Relaxed structures: Pnma ZrPtGe(001) on C2/c Y2SiO5(10-1)

3 cells of ZrPtGe(001) on 1 of Y2SiO5(10-1), with [100] along [010]; the film is strained by +4.7% and +0.4% in the plane and −1.8% along its normal. The learned potential PET-MAD placed the film on the substrate, for up to three pairs of terminations. DFT then relaxed up to 6 Å on each side of the interface, with the rest of the substrate held and the rest of the film rigid, and the same atoms of each slab alone.

The interface (18 Ge, 80 O, 18 Pt, 16 Si, 32 Y and 18 Zr atoms), relaxed in r2SCAN+rVV10:
182
Lattice="6.704 0 0 0 12.4875 0 0 0 44.8" pbc="T T F"
O 0.395 9.418 6.842
O 2.984 3.178 6.867
O 1.784 0.654 7.004
O 1.585 6.897 7.007
Y 1.71 4.808 7.567
Y 1.655 11.051 7.561
Si 2.59 1.858 7.717
Si 0.768 8.102 7.705
O 6.327 4.35 7.796
O 3.739 10.589 7.797
Y 5.967 2.315 8.511
O 6.143 7.563 8.532
Y 4.083 8.552 8.513
O 3.911 1.316 8.554
O 1.522 2.506 8.831
O 1.824 8.751 8.832
O 6.327 0.091 9.199
O 3.731 6.327 9.199
Y 5.83 5.545 9.602
Y 4.233 11.784 9.607
O 1.383 5.298 9.779
O 1.971 11.54 9.775
O 5.968 3.351 10.393
Si 2.751 5.924 10.439
O 4.085 9.591 10.394
Si 0.605 12.168 10.435
Y 1.646 3.095 10.969
Y 1.706 9.342 10.969
O 3.372 4.613 11.174
O 6.68 10.858 11.166
O 0.918 0.916 11.406
O 2.44 7.162 11.405
O 5.743 5.852 11.923
O 4.314 12.095 11.925
O 3.344 2.121 12.21
O 0.009 8.365 12.21
Y 5.062 3.652 12.401
Y 4.994 9.896 12.401
O 0.649 3.321 12.882
O 2.703 9.565 12.882
Si 3.963 0.807 12.953
Si 6.093 7.051 12.953
Y 0.849 1.166 13.624
Y 2.503 7.409 13.624
O 5.29 1.431 13.697
O 4.766 7.675 13.697
O 2.914 0.32 14.099
O 0.438 6.564 14.099
O 2.914 5.276 14.299
O 0.438 11.52 14.299
O 5.29 4.165 14.702
O 4.766 10.408 14.702
Y 0.849 4.43 14.774
Y 2.503 10.674 14.774
Si 3.963 4.789 15.446
Si 6.093 11.032 15.446
O 0.649 2.274 15.517
O 2.703 8.518 15.517
Y 5.062 1.943 15.997
Y 4.994 8.187 15.997
O 3.344 3.474 16.188
O 0.009 9.718 16.188
O 4.334 6.005 16.439
O 5.722 12.249 16.439
O 0.982 4.715 17.026
O 2.37 10.959 17.026
O 3.361 1.002 17.277
O 6.695 7.246 17.277
Y 1.642 2.533 17.468
Y 1.71 8.777 17.468
O 6.055 2.202 17.948
O 4.001 8.446 17.948
Si 0.611 5.932 18.019
Si 2.741 12.175 18.019
Y 5.855 0.046 18.691
Y 4.201 6.29 18.691
O 1.414 0.312 18.763
O 1.938 6.556 18.763
O 6.266 5.444 19.165
O 3.79 11.688 19.165
O 3.79 4.157 19.365
O 6.266 10.4 19.365
O 1.414 3.046 19.768
Y 5.855 3.311 19.84
O 1.938 9.289 19.768
Y 4.201 9.555 19.84
Si 2.741 3.669 20.512
Si 0.611 9.913 20.512
O 6.055 1.155 20.583
O 4.001 7.399 20.583
Y 1.642 0.824 21.063
Y 1.71 7.068 21.063
O 3.402 2.336 21.177
O 0.015 8.627 21.319
O 0.957 11.141 21.491
O 2.393 4.86 21.566
O 5.824 3.559 22.08
O 4.315 9.855 22.058
O 6.699 6.146 22.265
O 3.351 12.359 22.279
Y 5.053 1.374 22.473
Y 4.961 7.685 22.549
O 0.658 1.016 23.005
Si 6.144 4.821 23.004
O 2.614 7.286 23.116
Si 3.854 11.03 23.074
O 4.799 5.437 23.74
Y 0.655 11.27 23.735
Y 2.566 5.206 23.885
O 5.127 11.646 23.917
O 3.002 2.991 24.036
O 2.704 10.495 24.091
O 0.406 4.43 24.286
O 4.65 8.572 24.608
O 5.411 1.957 24.691
Y 0.996 2.037 24.887
Y 2.494 8.432 25.003
O 0.363 9.294 24.95
Si 4.006 2.543 25.218
O 0.521 0.009 25.503
Si 5.725 8.867 25.797
O 3.249 6.332 25.883
O 3.25 1.309 25.962
Y 5.434 5.395 25.952
Y 5.179 12.36 26.16
O 4.226 3.621 26.372
O 5.87 7.421 26.559
O 5.125 10.143 26.73
Ge 1.102 4.297 27.526
Ge 1.245 0.024 27.709
Ge 1.386 8.597 27.756
Zr 3.083 2.257 28.009
Zr 2.968 6.419 27.973
Zr 3.216 10.509 28.239
Zr 6.52 6.558 28.848
Zr 6.506 10.469 28.914
Zr 6.587 2.223 28.961
Ge 4.678 0.207 29.248
Ge 4.686 4.426 29.32
Ge 4.605 8.443 29.501
Pt 2.096 4.34 29.877
Pt 2.175 0.174 30.086
Pt 2.075 8.499 30.132
Pt 4.061 2.28 30.883
Pt 4.008 6.367 30.926
Pt 4.055 10.602 30.944
Ge 1.409 2.28 31.209
Ge 1.363 6.378 31.194
Ge 1.38 10.604 31.225
Zr 6.181 0.176 31.711
Zr 6.192 4.344 31.719
Zr 6.218 8.501 31.797
Zr 2.905 4.324 32.733
Zr 2.91 0.2 32.797
Zr 2.91 8.495 32.79
Ge 4.902 2.263 33.325
Ge 4.902 6.425 33.325
Ge 4.902 10.588 33.325
Pt 0.8 2.25 33.609
Pt 0.8 6.412 33.609
Pt 0.8 10.575 33.609
Ge 0.813 0.168 34.91
Pt 4.926 0.186 34.883
Ge 0.813 4.33 34.91
Pt 4.926 4.348 34.883
Ge 0.813 8.493 34.91
Pt 4.926 8.511 34.883
Zr 2.946 2.258 35.506
Zr 2.946 6.42 35.506
Zr 2.946 10.583 35.506
Zr 6.388 2.252 36.608
Zr 6.388 6.415 36.608
Zr 6.388 10.577 36.608
Pt 1.802 0.207 37.14
Pt 1.802 4.37 37.14
Pt 1.802 8.532 37.14
Ge 4.681 0.185 37.485
Ge 4.681 4.347 37.485
Ge 4.681 8.51 37.485
Pt 3.542 2.271 37.983
Pt 3.542 6.434 37.983
Pt 3.542 10.596 37.983

The strained slab of Pnma ZrPtGe(001) alone (18 Ge, 18 Pt and 18 Zr atoms), relaxed in r2SCAN+rVV10:
54
Lattice="6.704 0 0 0 12.4875 0 0 0 24" pbc="T T F"
Ge 1.298 0.158 6.839
Ge 1.298 4.32 6.839
Ge 1.298 8.482 6.839
Zr 3.04 2.239 7.463
Zr 3.04 6.401 7.463
Zr 3.04 10.564 7.463
Zr 6.621 2.239 8.153
Zr 6.621 6.401 8.153
Zr 6.621 10.564 8.153
Ge 4.727 0.157 8.491
Ge 4.727 4.32 8.491
Ge 4.727 8.482 8.491
Pt 2.152 0.158 9.272
Pt 2.152 4.321 9.272
Pt 2.152 8.483 9.272
Pt 4.077 2.237 10.138
Pt 4.077 6.4 10.138
Pt 4.077 10.562 10.138
Ge 1.408 2.24 10.457
Ge 1.408 6.402 10.457
Ge 1.408 10.565 10.457
Zr 6.209 0.158 10.941
Zr 6.209 4.32 10.941
Zr 6.209 8.483 10.941
Zr 2.931 0.157 12.006
Zr 2.931 4.319 12.006
Zr 2.931 8.482 12.006
Ge 4.928 2.243 12.558
Ge 4.928 6.405 12.558
Ge 4.928 10.568 12.558
Pt 0.826 2.23 12.842
Pt 0.826 6.392 12.842
Pt 0.826 10.555 12.842
Ge 0.839 0.148 14.143
Pt 4.953 0.166 14.116
Ge 0.839 4.311 14.143
Pt 4.953 4.328 14.116
Ge 0.839 8.473 14.143
Pt 4.953 8.491 14.116
Zr 2.972 2.238 14.739
Zr 2.972 6.4 14.739
Zr 2.972 10.563 14.739
Zr 6.415 2.232 15.841
Zr 6.415 6.395 15.841
Zr 6.415 10.557 15.841
Pt 1.829 0.187 16.373
Pt 1.829 4.35 16.373
Pt 1.829 8.512 16.373
Ge 4.707 0.165 16.718
Ge 4.707 4.327 16.718
Ge 4.707 8.49 16.718
Pt 3.568 2.251 17.216
Pt 3.568 6.414 17.216
Pt 3.568 10.576 17.216

The interface (18 Ge, 80 O, 18 Pt, 16 Si, 32 Y and 18 Zr atoms), relaxed in r2SCAN+rVV10:
182
Lattice="6.704 0 0 0 12.4875 0 0 0 44.8" pbc="T T F"
O 0.395 9.418 6.846
O 2.984 3.178 6.871
O 1.784 0.654 7.008
O 1.585 6.897 7.011
Y 1.71 4.808 7.571
Y 1.655 11.051 7.565
Si 2.59 1.858 7.721
Si 0.768 8.102 7.709
O 6.327 4.35 7.8
O 3.739 10.589 7.801
Y 5.967 2.315 8.515
O 6.143 7.563 8.536
Y 4.083 8.552 8.517
O 3.911 1.316 8.558
O 1.522 2.506 8.835
O 1.824 8.751 8.836
O 6.327 0.091 9.203
O 3.731 6.327 9.203
Y 5.83 5.545 9.606
Y 4.233 11.784 9.611
O 1.383 5.298 9.783
O 1.971 11.54 9.78
O 5.968 3.351 10.397
Si 2.751 5.924 10.443
O 4.085 9.591 10.399
Si 0.605 12.168 10.439
Y 1.646 3.095 10.973
Y 1.706 9.342 10.973
O 3.372 4.613 11.178
O 6.68 10.858 11.17
O 0.918 0.916 11.41
O 2.44 7.162 11.409
O 5.743 5.852 11.927
O 4.314 12.095 11.929
O 3.344 2.121 12.214
O 0.009 8.365 12.214
Y 5.062 3.652 12.405
Y 4.994 9.896 12.405
O 0.649 3.321 12.886
O 2.703 9.565 12.886
Si 3.963 0.807 12.957
Si 6.093 7.051 12.957
Y 0.849 1.166 13.628
Y 2.503 7.409 13.628
O 5.29 1.431 13.701
O 4.766 7.675 13.701
O 2.914 0.32 14.103
O 0.438 6.564 14.103
O 2.914 5.276 14.303
O 0.438 11.52 14.303
O 5.29 4.165 14.706
O 4.766 10.408 14.706
Y 0.849 4.43 14.778
Y 2.503 10.674 14.778
Si 3.963 4.789 15.45
Si 6.093 11.032 15.45
O 0.649 2.274 15.521
O 2.703 8.518 15.521
Y 5.062 1.943 16.001
Y 4.994 8.187 16.001
O 3.344 3.474 16.192
O 0.009 9.718 16.192
O 4.334 6.005 16.443
O 5.722 12.249 16.443
O 0.982 4.715 17.03
O 2.37 10.959 17.03
O 3.361 1.002 17.281
O 6.695 7.246 17.281
Y 1.642 2.533 17.472
Y 1.71 8.777 17.472
O 6.055 2.202 17.952
Si 0.611 5.932 18.023
O 4.001 8.446 17.952
Si 2.741 12.175 18.023
Y 5.855 0.046 18.695
Y 4.201 6.29 18.695
O 1.414 0.312 18.767
O 1.938 6.556 18.767
O 6.266 5.444 19.169
O 3.79 11.688 19.169
O 3.79 4.157 19.369
O 6.266 10.4 19.369
O 1.414 3.046 19.772
Y 5.855 3.311 19.844
O 1.938 9.289 19.772
Y 4.201 9.555 19.844
Si 2.741 3.669 20.516
Si 0.611 9.913 20.516
O 6.055 1.155 20.587
O 4.001 7.399 20.587
Y 1.642 0.824 21.067
Y 1.71 7.068 21.067
O 3.362 2.361 21.282
O 6.678 8.603 21.251
O 2.397 4.887 21.515
O 0.979 11.133 21.513
O 5.81 3.562 22.032
O 4.246 9.811 22.092
O 0.025 6.103 22.296
Y 5.117 1.411 22.544
Y 4.978 7.592 22.481
O 3.26 12.35 22.452
Si 6.163 4.763 23.036
O 2.647 7.335 23.043
O 0.741 1.182 23.107
Si 4.01 11.044 23.088
O 5.399 11.716 23.648
O 4.798 5.369 23.718
Y 2.545 5.079 23.812
Y 1.032 11.552 23.8
O 0.484 4.304 24.214
O 3.148 10.632 24.435
O 0.495 9.532 24.514
O 5.289 2.252 24.606
O 4.822 8.168 24.676
Y 2.462 8.286 24.988
O 2.853 3.044 25.059
Y 0.759 2.172 25.161
Si 6.135 8.765 25.441
O 2.958 6.267 25.512
O 0.376 0 25.695
Si 4.26 2.683 25.797
O 0.27 7.425 25.848
Y 5.057 6.051 25.899
Y 4.968 11.83 25.93
O 4.898 3.973 26.607
O 5.493 9.678 26.628
O 4.262 1.289 26.673
Pt 0.243 6.974 28.083
Pt 0.21 11.584 28.053
Pt 0.043 2.879 28.184
Ge 2.884 7.04 28.243
Ge 2.74 11.193 28.243
Ge 2.47 3.009 28.372
Zr 4.695 9.222 28.614
Zr 4.356 0.975 28.836
Zr 4.492 4.729 28.842
Zr 1.43 9.156 29.723
Zr 1.188 0.859 29.792
Zr 1.272 5.135 29.803
Ge 6.043 7.101 30.301
Ge 6.059 11.207 30.284
Ge 5.895 2.886 30.493
Pt 3.53 7.083 30.702
Pt 3.506 11.23 30.687
Pt 3.289 2.905 30.822
Pt 5.478 9.158 31.634
Pt 5.476 0.751 31.699
Pt 5.496 5.042 31.678
Ge 2.832 0.779 32.094
Ge 2.853 5.051 32.105
Ge 2.863 9.158 32.083
Zr 0.954 2.93 32.616
Zr 0.954 7.117 32.57
Zr 0.95 11.22 32.564
Zr 4.321 2.921 33.569
Zr 4.321 7.083 33.569
Zr 4.321 11.245 33.569
Ge 6.177 0.842 34.107
Ge 6.177 5.005 34.107
Ge 6.177 9.167 34.107
Pt 2.08 0.838 34.494
Pt 2.08 5 34.494
Pt 2.08 9.163 34.494
Pt 0.083 2.924 35.434
Pt 0.083 7.087 35.434
Pt 0.083 11.249 35.434
Ge 2.665 2.92 35.758
Ge 2.665 7.082 35.758
Ge 2.665 11.245 35.758
Zr 4.704 0.838 36.533
Zr 4.704 5 36.533
Zr 4.704 9.163 36.533
Zr 1.206 0.831 37.312
Zr 1.206 4.994 37.312
Zr 1.206 9.156 37.312
Pt 3.586 2.927 37.978
Ge 6.166 2.917 37.993
Pt 3.586 7.09 37.978
Ge 6.166 7.079 37.993
Ge 6.166 11.242 37.993
Pt 3.586 11.252 37.978

The strained slab of Pnma ZrPtGe(001) alone (18 Ge, 18 Pt and 18 Zr atoms), relaxed in r2SCAN+rVV10:
54
Lattice="6.704 0 0 0 12.4875 0 0 0 23.04" pbc="T T F"
Pt 0.252 2.883 6.622
Ge 2.829 2.878 6.628
Pt 0.253 7.045 6.623
Ge 2.828 7.04 6.628
Pt 0.253 11.215 6.622
Ge 2.829 11.204 6.628
Zr 4.639 0.795 7.288
Zr 4.637 4.958 7.289
Zr 4.636 9.12 7.289
Zr 1.384 0.799 8.124
Zr 1.383 4.96 8.124
Zr 1.382 9.124 8.124
Ge 6.058 2.878 8.842
Ge 6.058 7.04 8.841
Ge 6.058 11.202 8.841
Pt 3.488 2.88 9.15
Pt 3.488 7.042 9.151
Pt 3.488 11.204 9.151
Pt 5.479 0.796 10.105
Pt 5.478 4.959 10.106
Pt 5.478 9.121 10.106
Ge 2.862 0.798 10.513
Ge 2.861 4.961 10.513
Ge 2.861 9.123 10.513
Zr 0.996 2.879 11.025
Zr 0.996 7.042 11.025
Zr 0.996 11.204 11.025
Zr 4.356 2.879 11.999
Zr 4.356 7.041 11.999
Zr 4.356 11.204 11.999
Ge 6.212 0.801 12.538
Ge 6.212 4.963 12.538
Ge 6.212 9.126 12.538
Pt 2.115 0.796 12.925
Pt 2.115 4.959 12.925
Pt 2.115 9.121 12.925
Pt 0.118 2.882 13.865
Pt 0.118 7.045 13.865
Pt 0.118 11.207 13.865
Ge 2.7 2.878 14.189
Ge 2.7 7.041 14.189
Ge 2.7 11.203 14.189
Zr 4.739 0.796 14.963
Zr 4.739 4.958 14.963
Zr 4.739 9.121 14.963
Zr 1.241 0.79 15.743
Zr 1.241 4.952 15.743
Zr 1.241 9.115 15.743
Pt 3.621 2.886 16.409
Ge 6.201 2.875 16.424
Pt 3.621 7.048 16.409
Ge 6.201 7.038 16.424
Pt 3.621 11.211 16.409
Ge 6.201 11.2 16.424

The interface (18 Ge, 80 O, 18 Pt, 16 Si, 32 Y and 18 Zr atoms), relaxed in r2SCAN+rVV10:
182
Lattice="6.704 0 0 0 12.4875 0 0 0 44.8" pbc="T T F"
O 0.395 9.418 6.743
O 2.984 3.178 6.769
O 1.784 0.654 6.905
O 1.585 6.897 6.909
Y 1.71 4.808 7.468
Y 1.655 11.051 7.463
Si 2.59 1.858 7.619
Si 0.768 8.102 7.607
O 6.327 4.35 7.698
O 3.739 10.589 7.699
Y 5.967 2.315 8.412
O 6.143 7.563 8.434
Y 4.083 8.552 8.414
O 3.911 1.316 8.456
O 1.522 2.506 8.733
O 1.824 8.751 8.734
O 6.327 0.091 9.101
O 3.731 6.327 9.101
Y 5.83 5.545 9.504
Y 4.233 11.784 9.508
O 1.383 5.298 9.681
O 1.971 11.54 9.677
O 5.968 3.351 10.295
Si 2.751 5.924 10.341
O 4.085 9.591 10.296
Si 0.605 12.168 10.337
Y 1.646 3.095 10.871
Y 1.706 9.342 10.871
O 3.372 4.613 11.076
O 6.68 10.858 11.068
O 0.918 0.916 11.307
O 2.44 7.162 11.307
O 5.743 5.852 11.825
O 4.314 12.095 11.827
O 3.344 2.121 12.112
O 0.009 8.365 12.112
Y 5.062 3.652 12.303
Y 4.994 9.896 12.303
O 0.649 3.321 12.783
O 2.703 9.565 12.783
Si 3.963 0.807 12.854
Si 6.093 7.051 12.854
Y 0.849 1.166 13.526
Y 2.503 7.409 13.526
O 5.29 1.431 13.598
O 4.766 7.675 13.598
O 2.914 0.32 14.001
O 0.438 6.564 14.001
O 2.914 5.276 14.201
O 0.438 11.52 14.201
O 5.29 4.165 14.603
O 4.766 10.408 14.603
Y 0.849 4.43 14.676
Y 2.503 10.674 14.676
Si 3.963 4.789 15.347
Si 6.093 11.032 15.347
O 0.649 2.274 15.418
O 2.703 8.518 15.418
Y 5.062 1.943 15.899
Y 4.994 8.187 15.899
O 3.344 3.474 16.09
O 0.009 9.718 16.09
O 4.334 6.005 16.34
O 5.722 12.249 16.34
O 0.982 4.715 16.927
O 2.37 10.959 16.927
O 3.361 1.002 17.178
O 6.695 7.246 17.178
Y 1.642 2.533 17.369
Y 1.71 8.777 17.369
O 6.055 2.202 17.85
O 4.001 8.446 17.85
Si 0.611 5.932 17.921
Si 2.741 12.175 17.921
Y 5.855 0.046 18.592
Y 4.201 6.29 18.592
O 1.414 0.312 18.665
O 1.938 6.556 18.665
O 6.266 5.444 19.067
O 3.79 11.688 19.067
O 3.79 4.157 19.267
O 6.266 10.4 19.267
O 1.414 3.046 19.67
Y 5.855 3.311 19.742
O 1.938 9.289 19.67
Y 4.201 9.555 19.742
Si 2.741 3.669 20.413
Si 0.611 9.913 20.413
O 6.055 1.155 20.485
O 4.001 7.399 20.485
Y 1.642 0.824 20.965
Y 1.71 7.068 20.965
O 3.366 2.361 21.183
O 0.001 8.61 21.176
O 2.399 4.877 21.427
O 0.979 11.143 21.395
O 5.844 3.535 21.943
O 4.355 9.863 21.986
O 6.691 6.106 22.105
Y 4.98 7.618 22.384
O 3.274 12.34 22.399
Y 5.107 1.396 22.466
Si 6.185 4.781 22.887
O 0.723 1.179 22.951
O 2.627 7.294 22.956
Si 4.027 11.029 23.055
O 4.827 5.356 23.6
Y 1.072 11.521 23.639
Y 2.609 5.104 23.732
O 5.362 11.731 23.723
O 0.507 4.39 24.099
O 3.037 10.482 24.234
O 5.333 2.261 24.551
O 4.787 8.149 24.552
O 0.386 9.682 24.605
Y 0.821 2.237 24.916
Y 2.445 8.274 24.915
O 2.91 2.978 24.958
Si 6.066 8.717 25.382
O 0.616 0.119 25.51
O 3.069 6.23 25.474
O 0.246 7.38 25.624
Si 4.284 2.581 25.753
Y 5.209 5.904 25.774
Y 5.417 11.775 26.081
O 4.771 3.885 26.633
O 5.321 9.522 26.609
O 4.39 1.193 26.665
Pt 1.448 0.715 27.51
Pt 1.331 4.949 27.652
Pt 1.878 8.914 27.76
Ge 2.889 6.772 28.223
Ge 2.658 11.151 28.186
Ge 2.296 2.837 28.342
Pt 6.394 6.942 28.394
Pt 6.416 2.685 28.475
Zr 4.692 9.153 28.633
Pt 0.081 11.079 28.645
Zr 4.382 4.551 28.815
Zr 4.167 0.884 28.894
Zr 0.856 0.797 30.143
Zr 0.911 4.959 30.158
Zr 0.993 8.792 30.198
Ge 5.357 11.125 30.643
Ge 5.412 2.767 30.741
Ge 5.542 6.976 30.663
Pt 2.798 11.109 30.719
Pt 2.805 2.795 30.838
Pt 3.038 6.872 30.806
Pt 5.408 0.672 31.996
Pt 5.369 4.885 31.961
Pt 5.399 9.055 31.978
Ge 2.762 0.673 32.337
Ge 2.739 4.866 32.382
Ge 2.772 9.027 32.355
Zr 0.789 2.781 32.885
Zr 0.789 6.944 32.885
Zr 0.789 11.106 32.885
Zr 4.064 2.777 33.899
Zr 4.064 6.939 33.899
Zr 4.064 11.102 33.899
Ge 5.955 0.696 34.357
Ge 5.955 4.858 34.357
Ge 5.955 9.021 34.357
Pt 1.906 0.693 34.773
Pt 1.906 4.856 34.773
Pt 1.906 9.018 34.773
Pt 6.612 2.777 35.601
Pt 6.612 6.939 35.601
Pt 6.612 11.102 35.601
Ge 2.546 2.777 36.354
Ge 2.546 6.94 36.354
Ge 2.546 11.102 36.354
Zr 4.45 0.694 36.71
Zr 4.45 4.857 36.71
Zr 4.45 9.019 36.71
Zr 0.837 0.693 37.423
Zr 0.837 4.855 37.423
Zr 0.837 9.017 37.423
Ge 5.828 2.773 38.086
Ge 5.828 6.936 38.086
Ge 5.828 11.098 38.086

The strained slab of Pnma ZrPtGe(001) alone (18 Ge, 18 Pt and 18 Zr atoms), relaxed in r2SCAN+rVV10:
54
Lattice="6.704 0 0 0 12.4875 0 0 0 24" pbc="T T F"
Pt 1.526 0.646 6.756
Pt 1.532 4.805 6.755
Pt 1.529 8.964 6.756
Ge 2.662 2.723 7.281
Ge 2.663 6.886 7.281
Ge 2.652 11.049 7.282
Pt 6.467 2.727 7.626
Pt 6.467 6.886 7.627
Pt 6.469 11.049 7.621
Zr 4.451 0.637 8.142
Zr 4.452 4.803 8.137
Zr 4.45 8.972 8.141
Zr 0.964 0.641 9.226
Zr 0.965 4.805 9.223
Zr 0.964 8.972 9.225
Ge 5.447 2.723 9.842
Ge 5.444 6.885 9.841
Ge 5.458 11.048 9.842
Pt 2.862 2.724 9.874
Pt 2.859 6.887 9.874
Pt 2.868 11.05 9.875
Pt 5.502 0.643 11.116
Pt 5.506 4.805 11.115
Pt 5.502 8.965 11.116
Ge 2.855 0.643 11.466
Ge 2.857 4.805 11.466
Ge 2.855 8.968 11.466
Zr 0.892 2.725 12.014
Zr 0.892 6.888 12.014
Zr 0.892 11.05 12.014
Zr 4.166 2.721 13.029
Zr 4.166 6.884 13.029
Zr 4.166 11.046 13.029
Ge 6.058 0.64 13.487
Ge 6.058 4.803 13.487
Ge 6.058 8.965 13.487
Pt 2.009 0.637 13.902
Pt 2.009 4.8 13.902
Pt 2.009 8.962 13.902
Pt 0.011 2.721 14.731
Pt 0.011 6.884 14.731
Pt 0.011 11.046 14.731
Ge 2.648 2.722 15.483
Ge 2.648 6.884 15.483
Ge 2.648 11.047 15.483
Zr 4.552 0.639 15.839
Zr 4.552 4.801 15.839
Zr 4.552 8.964 15.839
Zr 0.939 0.637 16.552
Zr 0.939 4.799 16.552
Zr 0.939 8.962 16.552
Ge 5.93 2.718 17.215
Ge 5.93 6.88 17.215
Ge 5.93 11.043 17.215
